Relaxed structures from a DFT study of an As dangling bond (backed by two Ga and one Al) near the interface of Al2O3 on As-terminated GaAs(001)

They can include metastable forms and reference structures, such as a clean host or a free molecule. Learned potentials proposed many of the starting structures, and made any amorphous part.

A reaction's end (Al56As56Ga48H5O78, charge +1), relaxed in HSE06:
243
Lattice="11.3358 0 0 0 11.3358 0 -0.0883 -0.3394 31.3893" pbc="T T T"
As 9.526 3.435 0.34
As 3.592 3.581 0.279
As 7.582 7.38 0.303
As 0.856 0.403 0.396
As 1.745 7.114 0.377
As 10.32 10.042 0.563
As 4.853 10.17 0.739
As 6.553 0.604 0.923
Ga 8.538 5.382 1.527
Ga 11.229 2.507 1.755
Ga 5.367 2.709 1.753
Ga 2.792 5.357 1.755
Ga 0.092 8.124 1.87
Ga 5.916 8.223 1.897
Ga 2.758 11.036 1.907
Ga 8.583 10.975 2.096
As 7.052 3.998 3.043
As 4.31 6.779 3.127
As 1.364 3.918 3.174
As 9.889 6.724 3.151
As 4.135 1.192 3.288
As 1.454 9.543 3.322
As 9.952 1.158 3.357
As 7.163 9.574 3.468
Ga 8.422 2.6 4.611
Ga 11.295 5.318 4.609
Ga 5.683 5.355 4.581
Ga 2.744 2.579 4.71
Ga 2.897 8.11 4.665
Ga 8.575 8.091 4.748
Ga 0.02 11.001 4.717
Ga 5.618 11.069 4.684
As 4.244 3.975 6.042
As 1.418 6.711 6.032
As 1.401 1.103 6.117
As 7.063 1.143 6.053
As 9.868 3.95 6.059
As 7.072 6.717 6.085
As 4.239 9.598 6.072
As 9.952 9.571 6.108
Ga 5.637 2.542 7.472
Ga 11.282 2.509 7.49
Ga 2.822 5.34 7.501
Ga 8.478 5.329 7.523
Ga 0.035 8.14 7.485
Ga 5.665 8.181 7.481
Ga 2.825 11.006 7.516
Ga 8.486 11.017 7.468
As 4.252 1.107 8.893
As 9.888 1.084 8.908
As 1.389 3.91 8.895
As 7.053 3.916 8.915
As 4.237 6.776 8.897
As 9.918 6.756 8.89
As 1.412 9.563 8.904
As 7.079 9.595 8.891
Ga 2.814 2.497 10.319
Ga 8.465 2.495 10.331
Ga 11.304 5.323 10.313
Ga 5.653 5.361 10.315
Ga 2.82 8.167 10.342
Ga 8.494 8.163 10.309
Ga 5.674 11.032 10.312
Ga 11.304 10.961 10.306
As 1.397 1.038 11.691
As 4.235 3.95 11.712
As 9.844 3.954 11.73
As 1.393 6.715 11.729
As 7.092 6.744 11.743
As 4.243 9.62 11.706
As 9.876 9.566 11.747
As 7.092 1.073 11.768
Ga 11.252 2.45 13.02
Ga 5.689 2.57 13.113
Ga 11.262 8.085 13.124
Ga 5.684 8.221 13.085
Ga 2.804 5.313 13.174
Ga 2.834 11.009 13.16
Ga 8.494 10.977 13.226
Ga 8.448 5.33 13.26
As 1.362 3.765 14.441
As 9.955 1.088 14.549
As 4.262 1.192 14.497
As 4.29 6.811 14.502
As 1.38 9.491 14.471
As 7.036 9.539 14.623
As 7.038 3.88 14.696
As 9.91 6.726 14.681
Ga 11.225 5.024 15.909
Ga 2.827 8.168 15.921
Ga 0.105 10.968 15.911
Ga 5.663 11.129 15.91
Ga 2.795 2.49 15.998
Ga 5.481 5.301 16.014
Ga 8.535 2.413 16.093
Ga 8.536 8.221 16.125
As 1.927 6.044 17.003
As 3.688 10.202 17.137
As 9.532 10.182 17.128
As 1.856 0.596 17.401
As 3.697 4.342 17.435
As 10.139 3.561 17.505
As 7.044 6.668 17.48
As 7.035 1.012 17.563
H 5.938 2.097 17.747
H 1.438 6.279 18.42
Al 8.689 5.182 18.542
Al 10.037 9.837 19.38
Al 4.242 10.246 19.474
O 9.739 6.093 19.624
Al 6.381 7.37 19.691
O 10.897 8.319 19.909
O 5.065 8.711 19.983
O 5.298 0.272 20.085
O 8.19 4.317 20.119
O 8.416 10.125 20.11
Al 7.267 0.115 20.249
O 2.248 7.478 20.197
O 2.579 10.277 20.154
O 2.733 1.967 20.25
Al 1.497 0.537 20.387
O 5.48 3.238 20.431
Al 1.195 9.049 20.353
O 0.071 10.624 20.391
O 5.124 6.241 20.454
O 8.248 1.587 20.575
Al 4.446 1.78 20.569
O 0.269 1.925 20.618
O 0.366 4.609 20.586
Al 1.565 5.889 20.717
Al 3.945 7.545 20.687
Al 7.251 3.062 20.807
O 2.849 4.655 20.782
Al 9.575 7.404 20.836
O 7.73 7.733 20.75
Al 1.539 3.241 20.899
Al 9.892 4.733 20.852
Al 4.59 4.683 21.135
Al 9.981 1.635 21.275
Al 7.866 9.218 21.822
O 9.698 3.256 22.042
O 9.718 6.042 22.083
O 9.592 8.85 22.102
O 1.063 9.019 22.13
O 7.179 10.889 22.088
O 1.827 0.569 22.257
O 4.416 1.698 22.345
Al 10.92 10.055 22.32
O 10.131 0.334 22.449
O 1.376 6.35 22.443
O 3.775 7.713 22.422
O 7.012 2.949 22.592
O 1.502 3.408 22.844
O 4.815 4.515 22.869
Al 3.448 0.378 23.027
Al 2.081 7.9 22.982
O 4.16 10.222 23
O 6.685 8.49 23.163
Al 4.946 8.779 23.272
Al 5.452 2.634 23.437
Al 8.579 3.06 23.399
Al 1.38 1.759 23.495
Al 1.36 5.034 23.6
Al 7.473 0.206 23.713
Al 9.535 5.949 23.785
O 11.127 10.201 24.146
O 8.633 1.518 24.163
Al 10.017 0.332 24.399
O 5.994 0.925 24.357
O 8.551 4.513 24.375
O 2.752 1.141 24.489
O -0.021 1.652 24.482
O 11.124 5.377 24.474
O 8.78 7.361 24.453
O 8.613 10.392 24.52
Al 4.613 5.052 24.609
O 2.73 5.558 24.602
O 2.053 8.441 24.651
Al 6.746 7.659 24.815
O 4.922 8.206 24.947
O 5.057 3.34 24.978
O 6.325 5.925 25.038
Al 9.14 8.883 25.296
Al 0.762 9.474 25.363
Al 7.559 4.904 25.837
Al 3.464 8.97 25.804
Al 5.578 0.352 25.987
O 4.222 10.571 25.969
Al 2.83 0.524 26.171
Al -0.05 1.901 26.218
Al 10.824 4.989 26.188
O 7.599 8.5 26.242
O 10.726 8.726 26.292
O 1.88 10.329 26.343
Al 2.685 6.001 26.386
O 10.287 0.464 26.474
O 4.134 5.034 26.474
O 10.613 3.389 26.646
Al 4.782 3.401 26.746
O 9.121 5.585 26.67
O 4.427 1.515 26.821
O 1.613 1.804 26.841
O 6.942 0.031 26.928
O 1.002 5.591 26.94
O 6.631 3.886 27.007
O 3.106 7.653 26.982
Al 7.717 8.403 27.967
Al 11.104 8.689 28.096
Al 10.267 0.27 28.233
O 3.883 3.189 28.413
Al 8.826 5.637 28.405
O 7.427 6.721 28.466
Al 6.898 0.13 28.637
Al 1.473 2.299 28.566
O 9.392 8.634 28.617
Al 4.409 1.427 28.728
O 1.004 7.578 28.687
O 0.184 10.344 28.654
O 11.043 1.738 28.84
Al 6.861 3.558 28.765
Al 1.01 5.697 28.79
Al 2.917 7.682 28.809
O 8.596 3.974 28.926
O 5.097 -0.213 29.018
O 6.261 1.925 28.976
O 2.837 5.807 29
O 8.752 -0.009 29.105
O 2.586 0.956 29.083
O 0.789 3.897 29.127
O 10.414 5.892 29.183
O 7.059 9.503 29.206
O 4.794 7.758 29.321
O 2.923 9.444 29.336
O 5.728 4.868 29.444
Al 10.376 3.299 29.54
Al 3.957 4.488 29.631
Al 1.734 10.755 29.562
Al 4.73 9.545 29.73
Al 6.122 6.596 29.755
Al 8.749 9.717 29.974
H 10.352 6.265 30.076
H 6.855 0.411 30.856
H 0.725 5.749 31.079

A reaction's end (Al56As56Ga48H5O78, charge +1), relaxed in HSE06:
243
Lattice="11.3358 0 0 0 11.3358 0 -0.0883 -0.3394 31.3893" pbc="T T T"
As 3.595 3.512 0.249
As 10.422 4.372 0.209
As 0.796 6.181 0.24
As 0.82 0.416 0.371
As 7.389 7.377 0.401
As 10.303 10.019 0.549
As 4.793 10.181 0.732
As 6.506 0.576 0.927
Ga 8.5 5.471 1.57
Ga 11.279 2.569 1.701
Ga 2.607 5.209 1.685
Ga 5.322 2.672 1.758
Ga 11.295 7.968 1.765
Ga 5.75 8.216 1.944
Ga 2.703 11.033 1.893
Ga 8.522 10.916 2.069
As 7.039 3.969 2.987
As 4.117 6.732 3.045
As 9.876 1.205 3.225
As 9.797 6.744 3.245
As 1.384 9.439 3.187
As 4.086 1.166 3.3
As 1.339 3.851 3.274
As 7.081 9.555 3.473
Ga 5.597 5.35 4.484
Ga 8.379 2.591 4.591
Ga 11.239 5.305 4.629
Ga 2.801 8.082 4.637
Ga 11.302 10.982 4.572
Ga 5.567 11.058 4.693
Ga 2.729 2.526 4.771
Ga 8.482 8.11 4.801
As 7.023 1.14 6.041
As 4.226 3.972 6.03
As 1.357 6.703 6.04
As 4.168 9.566 6.042
As 1.325 1.035 6.079
As 9.815 3.924 6.058
As 6.971 6.687 6.058
As 9.914 9.607 6.068
Ga 5.609 2.542 7.471
Ga 11.236 2.473 7.471
Ga 2.786 5.333 7.489
Ga 8.409 5.315 7.501
Ga 5.595 8.164 7.469
Ga 11.313 8.156 7.467
Ga 2.765 10.973 7.499
Ga 8.45 11.024 7.46
As 4.203 1.092 8.861
As 9.847 1.076 8.913
As 1.351 3.888 8.865
As 7.015 3.908 8.922
As 4.188 6.764 8.901
As 9.86 6.754 8.858
As 1.365 9.548 8.907
As 7.034 9.584 8.86
Ga 2.78 2.488 10.304
Ga 8.433 2.493 10.338
Ga 11.264 5.318 10.282
Ga 5.615 5.357 10.318
Ga 2.778 8.157 10.348
Ga 8.451 8.16 10.294
Ga 5.636 11.026 10.29
Ga 11.267 10.956 10.309
As 1.367 1.036 11.684
As 4.2 3.939 11.705
As 9.818 3.955 11.722
As 1.353 6.7 11.72
As 7.06 6.743 11.736
As 4.213 9.616 11.697
As 9.837 9.558 11.739
As 7.055 1.064 11.759
Ga 11.23 2.453 13.019
Ga 5.661 2.567 13.112
Ga 11.233 8.083 13.118
Ga 5.662 8.225 13.083
Ga 2.778 5.309 13.173
Ga 2.811 11.011 13.155
Ga 8.465 10.977 13.225
Ga 8.424 5.335 13.255
As 1.34 3.765 14.443
As 9.933 1.089 14.546
As 4.238 1.191 14.497
As 4.274 6.811 14.496
As 1.359 9.491 14.461
As 7.016 9.537 14.627
As 7.017 3.883 14.69
As 9.885 6.729 14.677
Ga 11.208 5.034 15.909
Ga 2.812 8.171 15.912
Ga 0.091 10.969 15.911
Ga 5.645 11.132 15.913
Ga 2.777 2.495 16.003
Ga 5.474 5.311 16.023
Ga 8.522 2.426 16.094
Ga 8.524 8.225 16.135
As 1.909 6.062 16.997
As 3.676 10.2 17.144
As 9.535 10.174 17.146
As 1.843 0.596 17.403
As 3.677 4.357 17.434
As 10.131 3.572 17.506
As 7.054 6.668 17.5
As 7.027 1.016 17.555
H 5.93 2.101 17.739
H 1.44 6.328 18.41
Al 8.711 5.197 18.584
Al 10.048 9.829 19.404
Al 4.249 10.24 19.484
O 9.753 6.101 19.683
Al 6.409 7.376 19.718
O 10.914 8.321 19.942
O 5.074 8.709 19.996
O 5.316 0.263 20.085
O 8.204 4.328 20.147
O 8.421 10.118 20.116
O 2.25 7.472 20.233
O 2.585 10.288 20.167
Al 7.285 0.116 20.262
O 2.746 1.974 20.255
Al 1.499 0.553 20.391
O 5.498 3.225 20.41
Al 1.204 9.056 20.385
O 0.076 10.637 20.412
O 8.279 1.586 20.55
O 5.144 6.238 20.45
Al 4.46 1.773 20.563
O 0.281 1.945 20.603
O 0.378 4.617 20.61
Al 3.958 7.532 20.693
Al 7.268 3.052 20.797
O 2.863 4.665 20.804
Al 1.57 5.891 20.783
O 7.759 7.733 20.783
Al 1.553 3.252 20.924
Al 9.907 4.747 20.908
Al 9.607 7.409 20.905
Al 4.613 4.673 21.117
Al 10.004 1.647 21.272
Al 7.893 9.232 21.838
O 9.717 3.256 22.05
O 9.622 8.888 22.134
O 7.22 10.909 22.101
O 9.764 6.044 22.161
O 1.082 9.036 22.159
O 1.806 0.603 22.267
O 4.426 1.681 22.335
O 3.795 7.707 22.428
Al 10.952 10.104 22.356
O 10.162 0.386 22.484
O 1.35 6.356 22.5
O 7.035 2.895 22.573
O 4.874 4.488 22.836
O 1.502 3.435 22.876
Al 3.432 0.378 23.011
Al 2.102 7.9 22.997
O 4.142 10.219 22.993
O 6.706 8.517 23.16
Al 4.966 8.793 23.261
Al 5.473 2.609 23.42
Al 8.59 3.054 23.396
Al 1.378 1.787 23.532
Al 7.533 0.219 23.725
Al 1.339 5.048 23.687
Al 9.566 5.924 23.883
O 8.662 1.539 24.208
O 11.219 10.306 24.169
O 6.038 0.927 24.349
O 8.522 4.499 24.353
Al 10.066 0.391 24.475
O 2.766 1.133 24.483
O 2.812 5.586 24.547
O 8.783 7.378 24.455
O 8.677 10.411 24.547
O -0.007 1.775 24.562
Al 4.648 5.042 24.56
O 11.129 5.367 24.647
O 2.086 8.449 24.661
Al 6.772 7.661 24.804
O 5.036 3.322 24.947
O 4.957 8.233 24.935
O 6.313 5.928 24.994
Al 9.147 8.885 25.317
Al 0.808 9.497 25.366
Al 7.524 4.89 25.811
Al 3.512 9.005 25.786
Al 5.637 0.37 25.98
O 4.278 10.597 25.959
Al 2.883 0.526 26.159
Al 0.017 1.968 26.315
Al 2.789 6.048 26.31
O 7.606 8.511 26.255
O 10.762 8.741 26.276
O 1.944 10.323 26.36
O 10.336 0.525 26.496
O 4.189 5.04 26.463
Al 10.861 5.136 26.484
O 8.983 5.594 26.615
Al 4.783 3.395 26.716
O 4.488 1.523 26.825
O 1.715 1.824 26.818
O 7.007 0.068 26.919
O 10.67 3.446 26.92
O 1.216 5.614 26.913
O 6.606 3.849 26.975
O 3.203 7.682 26.957
Al 7.744 8.406 27.978
Al 11.154 8.699 28.083
Al 10.355 0.338 28.257
O 3.825 3.161 28.413
Al 8.872 5.66 28.403
Al 1.744 2.334 28.546
O 10.629 5.483 28.456
O 7.459 6.748 28.524
Al 6.964 0.141 28.626
O 9.441 8.641 28.594
Al 4.482 1.41 28.724
Al 6.87 3.578 28.73
O 1.061 7.614 28.684
Al 2.989 7.714 28.744
O 0.22 10.358 28.653
O 11.196 1.793 28.781
Al 1.112 5.728 28.828
Al 10.612 3.56 28.89
O 8.57 3.999 28.94
O 5.167 -0.226 28.997
O 6.288 1.937 28.994
O 1.123 3.893 29.049
O 8.827 0.062 29.111
O 2.69 0.895 29.073
O 2.941 5.919 29.136
O 7.151 9.556 29.203
O 4.866 7.815 29.277
O 5.71 4.861 29.416
O 2.95 9.434 29.369
Al 3.943 4.488 29.63
Al 1.769 10.757 29.552
Al 6.115 6.587 29.741
Al 4.758 9.564 29.728
Al 8.832 9.772 29.918
H 9.786 6.402 30.175
H 9.103 6.663 30.39
H 6.783 0.416 30.859
